Relaxed point defects in SiSe (Cmc21)

Each is one defect in a periodic cell, named by the atoms that it adds and removes. Nearby atoms may have rearranged, and its site needn't be the most stable one. Unless it was free, the lattice is the bulk crystal's, which may come from another functional.

One Si vacancy (Se24Si23, charge -2), loosely relaxed in r2SCAN+rVV10:
47
Lattice="-10.5188 0 0 -5.2594 -7.0167 7.9335 -5.2594 7.0167 7.9335" pbc="T T T"
Si -6.944 0.633 0.902
Si -3.612 0.64 0.945
Si -10.874 -0.113 1.865
Se -1.808 -1.913 2.368
Se -5.34 -2.209 2.749
Si -3.641 -0.677 2.871
Si -7.01 -0.637 2.919
Se -8.958 -1.737 3.085
Si -10.375 0.386 4.208
Se -8.728 2.014 4.381
Si -6.938 0.667 4.849
Se -5.204 2.166 4.762
Si -3.496 0.624 4.87
Se -12.159 1.92 4.906
Se -12.288 -2.069 6.437
Se -6.869 5.281 6.445
Si -10.522 -0.575 6.481
Se -10.473 4.826 6.587
Se -5.275 -2.127 6.687
Si -14.044 -0.639 6.835
Se -8.785 -2.069 6.887
Si -7.008 -0.622 6.866
Se -14.008 5.024 7
Se -14.104 -5.3 8.318
Se -8.752 2.059 8.426
Se -15.769 2.113 8.65
Se -10.53 -4.814 8.668
Si -10.527 0.598 8.658
Si -6.997 0.625 8.845
Se -12.261 2.11 8.838
Si -14.015 0.631 8.858
Se -6.945 -5.226 8.962
Se -12.271 -2.042 10.468
Se -15.772 -2.106 10.564
Si -14.038 -0.613 10.842
Si -10.5 -0.592 10.838
Se -8.761 -2.113 10.854
Si -17.526 -0.635 10.867
Se -8.78 1.956 12.414
Se -15.78 2.146 12.55
Si -17.484 0.623 12.837
Si -14.046 0.655 12.86
Se -12.264 2.085 12.861
Si -10.569 0.509 13.053
Si -17.426 -0.676 14.838
Si -14.054 -0.636 14.807
Si -10.249 -0.234 15.38

One Si vacancy (Se24Si23, charge -4), loosely relaxed in r2SCAN+rVV10:
47
Lattice="-10.5188 0 0 -5.2594 -7.0167 7.9335 -5.2594 7.0167 7.9335" pbc="T T T"
Si -6.935 0.631 0.858
Si -3.56 0.628 0.863
Si -10.538 -0.38 2.09
Se -8.808 -1.989 2.627
Se -1.737 -1.987 2.576
Se -5.271 -2.199 2.784
Si -6.986 -0.665 2.817
Si -3.559 -0.666 2.818
Si -10.514 0.445 4.375
Se -12.248 2.023 4.6
Se -8.774 2.011 4.578
Se -5.253 2.089 4.729
Si -7.003 0.59 4.799
Si -3.495 0.594 4.8
Si -10.521 -0.477 6.625
Se -12.247 -2.054 6.652
Se -8.796 -2.065 6.68
Se -5.258 -2.09 6.713
Se -10.52 4.802 6.655
Se -14.117 5.209 6.732
Se -6.901 5.248 6.678
Si -14.007 -0.614 6.812
Si -7.039 -0.62 6.811
Se -14.132 -5.303 8.602
Se -6.886 -5.296 8.649
Se -10.505 -4.829 8.688
Se -12.238 2.05 8.747
Se -8.786 2.037 8.717
Se -15.773 2.069 8.658
Si -13.996 0.6 8.82
Si -7.022 0.593 8.816
Si -10.513 0.472 8.851
Se -15.779 -2.11 10.644
Se -8.785 -2.065 10.791
Se -12.254 -2.048 10.753
Si -17.534 -0.62 10.831
Si -14.033 -0.614 10.829
Si -10.516 -0.512 11.053
Se -15.769 2.16 12.567
Se -8.779 1.993 12.718
Si -17.477 0.633 12.816
Si -14.058 0.637 12.821
Se -12.246 2.011 12.761
Si -10.52 0.458 13.26
Si -17.46 -0.655 14.777
Si -14.097 -0.655 14.779
Si -10.486 -0.094 15.583

One Si vacancy (Se24Si23, charge -3, atomic moments summing to 0.4 μB), loosely relaxed in r2SCAN+rVV10:
47
Lattice="-10.5188 0 0 -5.2594 -7.0167 7.9335 -5.2594 7.0167 7.9335" pbc="T T T"
Si -6.952 0.629 0.912
Si -3.572 0.624 0.917
Si -10.544 -0.395 2.083
Se -1.729 -2.001 2.583
Se -8.81 -1.984 2.659
Se -5.263 -2.194 2.785
Si -6.984 -0.673 2.876
Si -3.542 -0.679 2.872
Si -10.515 0.494 4.356
Se -12.259 2.033 4.639
Se -8.77 2.03 4.585
Se -5.261 2.095 4.699
Si -7.006 0.604 4.854
Si -3.509 0.606 4.856
Se -12.253 -2.078 6.618
Si -10.514 -0.532 6.579
Se -10.505 4.82 6.647
Se -6.886 5.262 6.649
Se -8.778 -2.084 6.675
Se -5.25 -2.103 6.682
Se -14.111 5.22 6.726
Si -14.008 -0.633 6.86
Si -7.022 -0.638 6.865
Se -14.141 -5.288 8.613
Se -15.781 2.08 8.59
Se -8.78 2.051 8.645
Se -6.888 -5.313 8.69
Se -10.52 -4.843 8.674
Se -12.254 2.062 8.705
Si -10.518 0.511 8.792
Si -14.014 0.616 8.862
Si -7.017 0.609 8.861
Se -15.771 -2.115 10.573
Se -12.254 -2.058 10.683
Se -8.774 -2.068 10.736
Si -17.519 -0.632 10.871
Si -14.033 -0.629 10.863
Si -10.514 -0.533 11.003
Se -15.779 2.156 12.515
Se -12.255 2.005 12.743
Se -8.789 1.986 12.668
Si -17.482 0.641 12.849
Si -14.07 0.642 12.85
Si -10.526 0.451 13.233
Si -17.451 -0.649 14.819
Si -14.082 -0.647 14.814
Si -10.477 -0.083 15.573

One Se vacancy (Se23Si24, charge -2), loosely relaxed in r2SCAN+rVV10:
47
Lattice="-10.5188 0 0 -5.2594 -7.0167 7.9335 -5.2594 7.0167 7.9335" pbc="T T T"
Si -10.493 0.647 0.933
Si -7.011 0.645 0.939
Si -3.476 0.639 0.984
Se -5.266 -2.058 2.57
Se -1.767 -2.074 2.589
Se -8.769 -2.058 2.73
Si -10.543 -0.6 2.939
Si -7.01 -0.591 2.976
Si -3.516 -0.613 2.973
Se -8.804 2.012 4.428
Se -12.317 2.088 4.625
Si -10.572 0.619 4.938
Se -5.252 2.064 4.875
Si -7.043 0.601 5.028
Si -3.504 0.578 5.017
Se -5.491 -1.92 6.375
Se -12.343 -2.255 6.524
Se -13.978 4.941 6.625
Se -10.49 4.921 6.723
Se -6.966 4.922 6.693
Se -8.762 -1.886 6.796
Si -14.112 -0.807 6.912
Si -10.692 -0.667 6.916
Si -7.137 -0.205 7.21
Se -9.014 1.791 8.146
Se -14.015 -4.9 8.53
Se -6.995 -4.908 8.585
Se -10.497 -4.912 8.679
Se -12.724 1.99 8.684
Si -10.824 0.678 8.804
Si -14.37 0.337 8.954
Si -6.132 1.071 8.998
Se -8.648 -1.888 10.461
Si -17.301 -0.502 10.648
Se -12.133 -2.238 10.738
Si -10.507 -0.59 10.786
Se -15.778 -2.262 10.865
Si -13.967 -0.863 10.91
Se -8.708 2.074 12.458
Se -15.665 2.074 12.592
Se -12.229 2.074 12.598
Si -17.451 0.611 12.73
Si -13.945 0.558 12.83
Si -10.459 0.625 12.798
Si -17.486 -0.592 14.778
Si -10.475 -0.614 14.809
Si -13.993 -0.633 14.865

One Se vacancy (Se23Si24, charge -1, atomic moments summing to 0.5 μB), loosely relaxed in r2SCAN+rVV10:
47
Lattice="-10.5188 0 0 -5.2594 -7.0167 7.9335 -5.2594 7.0167 7.9335" pbc="T T T"
Si -7.018 0.654 0.922
Si -3.493 0.647 0.96
Si -10.506 0.655 0.967
Se -5.259 -2.057 2.522
Se -12.268 -2.067 2.64
Se -8.766 -2.063 2.722
Si -7.003 -0.598 2.926
Si -3.514 -0.613 2.943
Si -10.524 -0.597 2.973
Se -8.77 2.075 4.539
Se -12.294 2.073 4.614
Se -5.244 2.095 4.86
Si -10.523 0.64 4.964
Si -7.018 0.627 4.95
Si -3.502 0.591 4.98
Se -5.326 -2.1 6.403
Se -12.263 -2.141 6.601
Se -14.014 4.944 6.639
Se -10.509 4.922 6.651
Se -6.992 4.932 6.671
Se -8.749 -1.964 6.798
Si -14.069 -0.741 6.912
Si -10.581 -0.586 6.979
Si -6.957 -0.511 6.988
Se -8.797 1.946 8.429
Se -14.027 -4.898 8.534
Se -7.004 -4.909 8.568
Se -12.636 2.017 8.639
Se -10.511 -4.899 8.675
Si -14.406 0.458 8.913
Si -10.674 0.728 8.901
Si -6.392 0.775 8.894
Se -8.736 -1.98 10.525
Se -12.217 -2.164 10.659
Se -15.791 -2.246 10.752
Si -17.42 -0.606 10.751
Si -14.036 -0.776 10.869
Si -10.539 -0.596 10.852
Se -15.737 2.086 12.544
Se -8.75 2.084 12.47
Se -12.269 2.08 12.552
Si -17.507 0.623 12.766
Si -14.002 0.588 12.817
Si -10.501 0.638 12.847
Si -17.513 -0.606 14.787
Si -14.02 -0.627 14.84
Si -10.506 -0.608 14.85

One interstitial Si atom (Se24Si25, charge +2), loosely relaxed in r2SCAN+rVV10:
49
Lattice="-10.5188 0 0 -5.2594 -7.0167 7.9335 -5.2594 7.0167 7.9335" pbc="T T T"
Si -6.968 0.681 0.998
Si -3.521 0.67 1.017
Si -10.501 0.611 1.137
Se -8.743 -2.104 2.6
Se -5.252 -2.064 2.645
Se -1.764 -2.115 2.637
Si -10.516 -0.711 3.047
Si -7.017 -0.624 2.964
Si -3.492 -0.626 2.983
Se -5.259 2.076 4.608
Se -12.265 2.112 4.737
Se -8.775 2.097 4.757
Si -7.015 0.636 4.948
Si -10.525 0.63 4.977
Si -3.494 0.645 4.961
Se -5.266 -2.023 6.429
Se -12.274 -2.152 6.63
Se -8.77 -2.149 6.578
Se -14.033 5.033 6.594
Se -6.963 5.038 6.628
Si -5.244 -4.673 6.718
Se -10.5 4.988 6.71
Si -10.521 -0.688 6.897
Si -13.97 -0.639 6.943
Si -7.084 -0.641 6.93
Se -10.5 -4.873 8.547
Se -15.791 2.041 8.535
Se -12.292 2.052 8.679
Se -8.781 2.059 8.693
Se -6.975 -4.859 8.87
Se -14.04 -4.844 8.875
Si -14.05 0.594 8.938
Si -10.53 0.587 8.859
Si -7.017 0.601 8.921
Se -12.318 -2.191 10.613
Se -8.737 -2.176 10.571
Se -15.789 -2.1 10.698
Si -10.533 -0.786 10.744
Si -17.559 -0.653 10.902
Si -14.018 -0.661 10.921
Se -15.77 2.11 12.444
Se -12.203 2.068 12.513
Se -8.821 2.079 12.52
Si -10.508 0.458 12.715
Si -17.501 0.656 12.874
Si -14.041 0.651 12.89
Si -17.522 -0.568 14.875
Si -14.005 -0.568 14.894
Si -10.495 -0.492 14.887

One interstitial Si atom (Se24Si25, charge -2), loosely relaxed in r2SCAN+rVV10:
49
Lattice="-10.5188 0 0 -5.2594 -7.0167 7.9335 -5.2594 7.0167 7.9335" pbc="T T T"
Si -3.44 0.676 0.932
Si -10.467 0.689 1.028
Si -6.939 0.676 1.041
Se -1.682 -2.027 2.535
Se -8.622 -1.871 2.618
Se -5.224 -1.974 2.886
Si -3.425 -0.571 2.933
Si -10.468 -0.565 3.008
Si -6.901 -0.37 3.169
Se -5.18 2.047 4.144
Se -8.756 2.132 4.708
Si -3.458 0.674 4.895
Se -12.195 2.12 4.898
Si -10.458 0.626 5.053
Si -6.951 0.787 5.277
Se -9.001 -2.444 6.424
Se -12.481 -1.841 6.393
Se -13.961 5.075 6.527
Se -6.962 4.953 6.576
Se -5.325 -2.22 6.827
Se -10.481 4.938 6.844
Si -7.29 -1.019 6.859
Si -10.573 -0.818 6.897
Si -14.674 -0.224 6.952
Si -5.89 1.364 7.337
Se -10.463 -4.93 8.37
Se -13.967 -4.886 8.627
Se -6.957 -4.846 8.709
Se -15.198 2.761 8.693
Si -7.261 0.282 8.796
Se -12.047 1.973 8.751
Se -8.792 1.983 8.787
Si -10.408 0.428 8.924
Si -13.989 0.823 8.918
Se -12.316 -2.09 10.481
Se -8.776 -2.317 10.785
Se -15.744 -2.161 10.81
Si -14.054 -0.602 10.821
Si -17.569 -0.774 10.871
Si -10.479 -0.774 10.922
Se -15.787 1.995 12.324
Se -12.253 2.097 12.611
Se -8.752 2.067 12.662
Si -17.525 0.575 12.824
Si -13.998 0.613 12.809
Si -10.512 0.606 12.867
Si -13.984 -0.605 14.832
Si -10.498 -0.567 14.887
Si -17.456 -0.541 14.898

One interstitial Si atom (Se24Si25, charge +1, atomic moments summing to 0.4 μB), loosely relaxed in r2SCAN+rVV10:
49
Lattice="-10.5188 0 0 -5.2594 -7.0167 7.9335 -5.2594 7.0167 7.9335" pbc="T T T"
Si -3.522 0.641 1.023
Si -6.972 0.651 1.016
Si -10.5 0.496 1.053
Se -12.3 -2.137 2.733
Se -8.731 -2.13 2.711
Se -5.258 -2.071 2.686
Si -10.52 -0.722 3.005
Si -7.018 -0.623 3.001
Si -3.501 -0.628 3.008
Se -12.27 2.145 4.714
Se -8.781 2.149 4.721
Se -5.265 2.117 4.657
Si -10.522 0.665 4.872
Si -7.03 0.679 4.962
Si -3.499 0.676 4.968
Se -5.264 -1.973 6.524
Se -8.754 -2.107 6.641
Si -5.247 -4.81 6.72
Se -12.283 -2.111 6.654
Se -14.032 5.028 6.68
Se -10.501 4.969 6.709
Se -6.96 5.036 6.694
Si -10.522 -0.641 6.78
Si -13.98 -0.584 6.942
Si -7.064 -0.579 6.937
Se -10.504 -4.886 8.62
Se -15.785 2.082 8.607
Si -10.527 0.618 8.721
Se -12.284 2.096 8.722
Se -8.776 2.097 8.701
Se -6.953 -4.932 8.838
Se -14.06 -4.912 8.851
Si -14.037 0.628 8.943
Si -7.017 0.633 8.936
Se -12.318 -2.19 10.585
Se -8.734 -2.176 10.595
Si -10.533 -0.767 10.572
Se -15.787 -2.093 10.658
Si -17.558 -0.651 10.902
Si -14.014 -0.661 10.906
Se -12.202 2.029 12.546
Se -8.823 2.035 12.531
Se -15.769 2.092 12.504
Si -10.509 0.385 12.563
Si -17.504 0.625 12.888
Si -14.036 0.618 12.897
Si -10.494 -0.436 14.759
Si -17.522 -0.589 14.892
Si -14.005 -0.592 14.9

One interstitial Si atom (Se24Si25, charge -1, atomic moments summing to 0.5 μB), loosely relaxed in r2SCAN+rVV10:
49
Lattice="-10.5188 0 0 -5.2594 -7.0167 7.9335 -5.2594 7.0167 7.9335" pbc="T T T"
Si -3.442 0.694 0.914
Si -10.471 0.71 1.01
Si -6.946 0.694 1.048
Se -12.21 -2.006 2.6
Se -8.652 -1.897 2.66
Se -5.216 -1.98 2.821
Si -3.44 -0.541 2.916
Si -10.475 -0.538 2.999
Si -6.917 -0.43 3.134
Se -5.244 2.115 4.258
Se -8.725 2.118 4.76
Se -12.204 2.182 4.817
Si -3.49 0.755 4.854
Si -10.487 0.664 5.029
Si -6.961 0.693 5.235
Se -9.09 -2.417 6.403
Se -12.541 -1.868 6.546
Se -6.96 4.966 6.58
Se -13.96 5.059 6.574
Se -5.362 -2.204 6.731
Se -10.482 4.942 6.808
Si -7.351 -1.036 6.883
Si -10.61 -0.741 6.911
Si -14.471 -0.341 6.905
Si -5.774 1.22 7.411
Se -10.471 -4.904 8.422
Se -13.967 -4.87 8.622
Se -6.959 -4.831 8.67
Se -12.045 2.007 8.697
Se -8.688 1.973 8.717
Se -15.232 2.743 8.719
Si -7.239 0.201 8.849
Si -10.379 0.481 8.929
Si -13.978 0.826 8.927
Se -12.298 -2.067 10.467
Se -8.8 -2.333 10.804
Se -15.728 -2.18 10.76
Si -14.049 -0.609 10.825
Si -17.571 -0.825 10.934
Si -10.469 -0.749 10.924
Se -15.794 1.993 12.331
Se -12.255 2.101 12.58
Se -8.74 2.057 12.604
Si -13.999 0.62 12.807
Si -17.519 0.57 12.85
Si -10.51 0.619 12.866
Si -13.987 -0.602 14.825
Si -10.49 -0.564 14.885
Si -17.461 -0.548 14.92

One interstitial Se atom (Se25Si24, charge +2), loosely relaxed in r2SCAN+rVV10:
49
Lattice="-10.5188 0 0 -5.2594 -7.0167 7.9335 -5.2594 7.0167 7.9335" pbc="T T T"
Si -7.005 0.688 0.82
Si -10.489 0.61 0.865
Si -3.519 0.613 0.888
Se -12.263 -2.055 2.647
Se -8.708 -2.024 2.737
Se -5.288 -2.02 2.738
Si -10.527 -0.581 2.904
Si -3.479 -0.572 2.926
Si -6.999 -0.445 2.868
Se -5.243 2.217 4.647
Se -12.27 2.147 4.658
Se -8.771 2.219 4.655
Si -10.485 0.72 4.859
Si -3.529 0.719 4.882
Si -7.005 0.772 4.885
Se -7.01 -2.417 5.078
Se -12.271 -2.041 6.513
Se -7.018 4.814 6.649
Se -14.013 4.833 6.703
Si -10.568 -0.54 6.849
Se -10.543 4.831 6.753
Si -13.981 -0.544 6.868
Se -8.703 -1.973 7.009
Se -5.334 -2 6.976
Si -7.01 -0.328 7.019
Se -7.007 -4.979 8.515
Se -10.493 -4.9 8.542
Se -12.273 2.07 8.53
Se -14.042 -4.893 8.584
Se -15.719 2.181 8.731
Se -8.812 2.175 8.707
Si -14.026 0.632 8.917
Si -10.512 0.643 8.892
Si -7 0.794 9.034
Se -15.825 -2.192 10.458
Se -12.274 -2.193 10.513
Se -8.724 -2.197 10.454
Si -14.051 -0.771 10.823
Si -10.495 -0.773 10.792
Si -17.538 -0.702 10.85
Se -12.293 1.626 12.11
Se -15.771 2 12.587
Se -8.804 2.003 12.608
Si -14.108 0.421 12.817
Si -10.469 0.426 12.789
Si -17.543 0.558 12.827
Si -17.541 -0.693 14.802
Si -14.027 -0.746 14.847
Si -10.53 -0.744 14.815

One interstitial Se atom (Se25Si24, charge -2), loosely relaxed in r2SCAN+rVV10:
49
Lattice="-10.5188 0 0 -5.2594 -7.0167 7.9335 -5.2594 7.0167 7.9335" pbc="T T T"
Si -10.716 0.714 0.826
Si -3.583 0.692 1.006
Si -7.4 0.217 1.186
Se -1.811 -2.109 2.7
Se -5.189 -2.037 2.673
Si -10.569 -0.66 2.678
Si -3.469 -0.572 2.989
Si -6.743 -0.472 3.31
Se -8.139 -1.654 4.65
Se -8.577 2.061 4.56
Si -10.066 0.284 4.786
Se -11.944 1.887 4.79
Se -4.908 2.447 4.807
Si -3.37 0.73 4.971
Si -6.611 0.951 5.126
Se -14.016 5.124 6.297
Se -12.387 -2.083 6.545
Se -7.053 4.959 6.552
Se -5.28 -2.128 6.723
Si -7.157 -0.775 6.748
Se -10.547 4.984 6.657
Si -10.559 -0.743 6.875
Si -14.101 -0.605 6.914
Se -9.015 -2.24 7.509
Se -8.804 2.01 8.476
Se -14.086 -5.03 8.636
Se -7.155 -4.787 8.564
Se -15.889 2.028 8.596
Se -10.749 -5.144 8.706
Si -7.08 0.484 8.777
Si -10.625 0.645 8.751
Se -12.359 2.162 8.762
Si -14.081 0.643 8.916
Se -14.314 5.158 9.473
Se -12.306 -2.055 10.518
Se -15.808 -2.071 10.68
Si -10.526 -0.606 10.76
Se -8.765 -2.078 10.854
Si -17.564 -0.582 10.893
Si -14.061 -0.599 10.909
Se -8.776 2.12 12.514
Se -15.745 2.187 12.574
Se -12.293 2.16 12.576
Si -10.558 0.668 12.737
Si -17.497 0.719 12.875
Si -14.024 0.687 12.895
Si -10.573 -0.559 14.721
Si -14.049 -0.582 14.891
Si -17.535 -0.523 14.875

One interstitial Se atom (Se25Si24, charge -1, atomic moments summing to 0.6 μB), loosely relaxed in r2SCAN+rVV10:
49
Lattice="-10.5188 0 0 -5.2594 -7.0167 7.9335 -5.2594 7.0167 7.9335" pbc="T T T"
Si -3.579 0.648 0.994
Si -7.34 0.242 1.17
Si -10.579 -0.713 2.59
Se -1.818 -2.155 2.691
Se -5.197 -2.096 2.693
Si -3.48 -0.617 2.977
Si -6.762 -0.539 3.297
Se -8.588 2.053 4.56
Se -8.16 -1.699 4.673
Si -10.069 0.268 4.711
Se -11.937 1.864 4.803
Se -4.914 2.406 4.779
Si -3.361 0.698 4.95
Si -6.625 0.928 5.074
Se -14.062 5.038 6.407
Se -7.078 4.929 6.519
Se -12.369 -2.092 6.576
Se -10.567 4.946 6.649
Se -5.27 -2.124 6.74
Si -10.572 -0.701 6.829
Si -7.084 -0.702 6.771
Si -14.085 -0.602 6.91
Se -8.949 -2.066 7.631
Se -8.787 2.062 8.491
Se -7.161 -4.809 8.613
Se -15.862 2.083 8.639
Si -15.969 -6.314 8.688
Se -10.735 -5.162 8.664
Se -14.082 -5.041 8.661
Si -10.606 0.696 8.694
Si -7.057 0.547 8.782
Se -12.339 2.193 8.83
Si -14.071 0.675 8.908
Se -14.228 5.1 9.51
Se -12.317 -2.038 10.506
Se -15.826 -2.06 10.684
Si -10.565 -0.562 10.696
Si -14.076 -0.585 10.889
Si -17.555 -0.545 10.891
Se -8.805 -2.027 10.959
Se -8.785 2.145 12.54
Se -15.759 2.194 12.615
Si -10.57 0.701 12.672
Se -12.309 2.178 12.683
Si -17.514 0.731 12.875
Si -14.042 0.683 12.894
Si -10.615 -0.576 14.627
Si -17.545 -0.558 14.863
Si -14.073 -0.614 14.868

Si in place of one Se atom (Se23Si25, charge -2), relaxed in r2SCAN+rVV10:
48
Lattice="-10.5188 0 0 -5.2594 -7.0167 7.9335 -5.2594 7.0167 7.9335" pbc="T T T"
Si -7.009 0.622 0.935
Si -3.537 0.619 0.945
Si -10.533 0.622 0.997
Se -8.772 -2.069 2.605
Se -1.759 -2.075 2.605
Se -5.264 -2.092 2.765
Si -7.009 -0.608 2.937
Si -3.519 -0.608 2.948
Si -10.53 -0.628 2.975
Se -5.265 2.042 4.521
Se -12.285 2.084 4.71
Se -8.777 2.082 4.672
Si -7.022 0.603 4.936
Si -10.528 0.617 4.974
Si -3.517 0.602 4.957
Se -12.295 -2.061 6.583
Se -8.77 -2.07 6.577
Se -14.027 4.954 6.631
Se -7.044 4.955 6.625
Se -5.266 -2.051 6.71
Se -10.535 4.921 6.737
Si -10.531 -0.662 6.933
Si -6.995 -0.566 6.963
Si -14.077 -0.549 6.988
Si -15.787 2.169 8.158
Se -10.532 -4.919 8.542
Se -14.039 -4.933 8.66
Se -7.033 -4.929 8.684
Se -12.249 2.094 8.69
Se -8.811 2.077 8.665
Si -10.533 0.613 8.91
Si -6.914 0.744 8.855
Si -14.139 0.758 8.887
Se -15.79 -2.068 10.635
Se -12.286 -2.103 10.599
Se -8.779 -2.109 10.59
Si -17.562 -0.604 10.783
Si -14.028 -0.6 10.804
Si -10.532 -0.653 10.88
Se -15.796 2.07 12.393
Se -8.78 2.069 12.642
Se -12.295 2.075 12.67
Si -17.527 0.596 12.784
Si -14.061 0.602 12.802
Si -10.535 0.603 12.875
Si -17.528 -0.596 14.803
Si -14.067 -0.595 14.815
Si -10.539 -0.623 14.868

Si in place of one Se atom (Se23Si25, charge -1, atomic moments summing to 0.3 μB), loosely relaxed in r2SCAN+rVV10:
48
Lattice="-10.5188 0 0 -5.2594 -7.0167 7.9335 -5.2594 7.0167 7.9335" pbc="T T T"
Si -3.517 0.641 0.949
Si -10.528 0.628 0.984
Si -7.017 0.644 0.964
Se -8.753 -2.078 2.648
Se -5.267 -2.091 2.601
Se -1.774 -2.084 2.652
Si -3.535 -0.617 2.94
Si -10.527 -0.643 2.968
Si -6.997 -0.614 2.953
Se -12.269 2.051 4.571
Se -8.787 2.052 4.581
Se -5.267 2.082 4.819
Si -10.527 0.592 4.962
Si -7.032 0.602 4.967
Si -3.502 0.602 4.955
Se -5.273 -2.042 6.567
Se -10.531 4.94 6.588
Se -14.014 4.96 6.649
Se -7.043 4.958 6.645
Se -12.292 -2.126 6.656
Se -8.768 -2.12 6.657
Si -10.534 -0.683 6.949
Si -14.029 -0.61 6.959
Si -7.036 -0.608 6.972
Se -14.043 -4.925 8.587
Se -7.015 -4.926 8.571
Se -12.247 2.065 8.558
Se -8.825 2.066 8.56
Si -15.804 2.313 8.585
Se -10.527 -4.895 8.681
Si -10.533 0.605 8.901
Si -14.129 0.746 8.872
Si -6.947 0.739 8.887
Se -15.797 -2.062 10.534
Se -12.295 -2.115 10.645
Se -8.782 -2.117 10.645
Si -17.566 -0.612 10.813
Si -14.034 -0.609 10.801
Si -10.539 -0.659 10.889
Se -15.797 2.102 12.485
Se -12.281 2.088 12.54
Se -8.791 2.09 12.554
Si -17.542 0.632 12.81
Si -14.045 0.632 12.8
Si -10.534 0.622 12.861
Si -17.521 -0.59 14.821
Si -14.063 -0.592 14.809
Si -10.531 -0.619 14.863

Se in place of one Si atom (Se25Si23, charge +2), loosely relaxed in r2SCAN+rVV10:
48
Lattice="-10.5188 0 0 -5.2594 -7.0167 7.9335 -5.2594 7.0167 7.9335" pbc="T T T"
Si -6.971 0.621 0.941
Si -3.547 0.612 0.94
Se -10.516 0.449 1.159
Se -8.778 -2.029 2.502
Se -1.739 -2.048 2.536
Se -5.261 -2.1 2.62
Si -6.977 -0.601 2.953
Si -3.543 -0.608 2.955
Si -10.521 -0.865 3.373
Se -12.263 2.083 4.565
Se -8.782 2.083 4.566
Se -5.262 2.1 4.597
Si -7.012 0.647 4.942
Si -3.511 0.645 4.942
Si -10.521 0.708 5.116
Se -10.519 4.918 6.526
Se -12.264 -2.09 6.597
Se -8.782 -2.088 6.59
Se -5.264 -2.087 6.561
Se -14.023 4.916 6.626
Se -7.018 4.909 6.646
Si -14.034 -0.638 6.91
Si -7.015 -0.637 6.91
Si -10.524 -0.651 7.03
Se -14.046 -4.961 8.552
Se -6.997 -4.971 8.551
Se -10.516 -4.887 8.565
Se -15.784 2.08 8.565
Se -12.272 2.092 8.583
Se -8.78 2.091 8.596
Si -14.025 0.632 8.884
Si -7.021 0.633 8.884
Si -10.525 0.65 8.961
Se -15.78 -2.077 10.537
Se -8.764 -2.098 10.635
Se -12.272 -2.096 10.652
Si -10.518 -0.65 10.909
Si -17.533 -0.626 10.864
Si -14.031 -0.627 10.864
Se -15.776 2.113 12.54
Se -12.289 2.152 12.546
Se -8.747 2.153 12.581
Si -17.526 0.658 12.834
Si -14.022 0.657 12.831
Si -10.519 0.745 12.81
Si -10.525 -0.695 14.664
Si -17.511 -0.627 14.806
Si -14.048 -0.629 14.804

Se in place of one Si atom (Se25Si23, charge -2), loosely relaxed in r2SCAN+rVV10:
48
Lattice="-10.5188 0 0 -5.2594 -7.0167 7.9335 -5.2594 7.0167 7.9335" pbc="T T T"
Si -3.197 0.398 0.852
Si -7.018 0.481 0.864
Se -5.316 -2.094 2.487
Si -3.5 -0.75 2.917
Si -7.115 -0.71 2.902
Se -8.73 -2.338 3.097
Si -10.64 -1.057 3.158
Se -12.498 -2.422 3.407
Se -12.319 2.024 4.436
Se -8.837 2.014 4.476
Si -3.583 0.62 4.827
Si -10.586 0.573 4.875
Si -7.043 0.614 4.863
Se -5.316 2.13 4.859
Se -6.91 5.205 6.036
Se -14.137 5.24 6.308
Se -5.296 -2.005 6.419
Se -10.5 4.851 6.491
Se -8.829 -2.05 6.802
Se -12.292 -2.048 6.912
Si -14.047 -0.571 6.852
Si -7.069 -0.58 6.885
Si -10.563 -0.546 6.99
Si -5.279 -6.134 7.672
Se -7.087 -4.809 8.25
Se -13.978 -4.994 8.471
Se -12.293 2.15 8.486
Se -8.765 2.156 8.528
Se -15.803 2.252 8.693
Si -14.08 0.737 8.825
Se -10.415 -5.202 8.921
Si -6.992 0.725 8.866
Se -5.897 6.036 8.854
Si -10.528 0.72 8.984
Se -15.783 -2.043 10.339
Se -12.251 -1.924 10.493
Se -8.776 -1.95 10.534
Si -17.502 -0.57 10.826
Si -14.065 -0.564 10.78
Si -10.524 -0.443 11.067
Se -12.14 1.785 12.38
Se -8.853 1.811 12.539
Se -15.752 2.241 12.722
Si -17.44 0.693 12.822
Si -14.059 0.693 12.768
Si -10.471 0.061 13.372
Si -13.998 -0.694 14.632
Si -17.503 -0.688 14.696
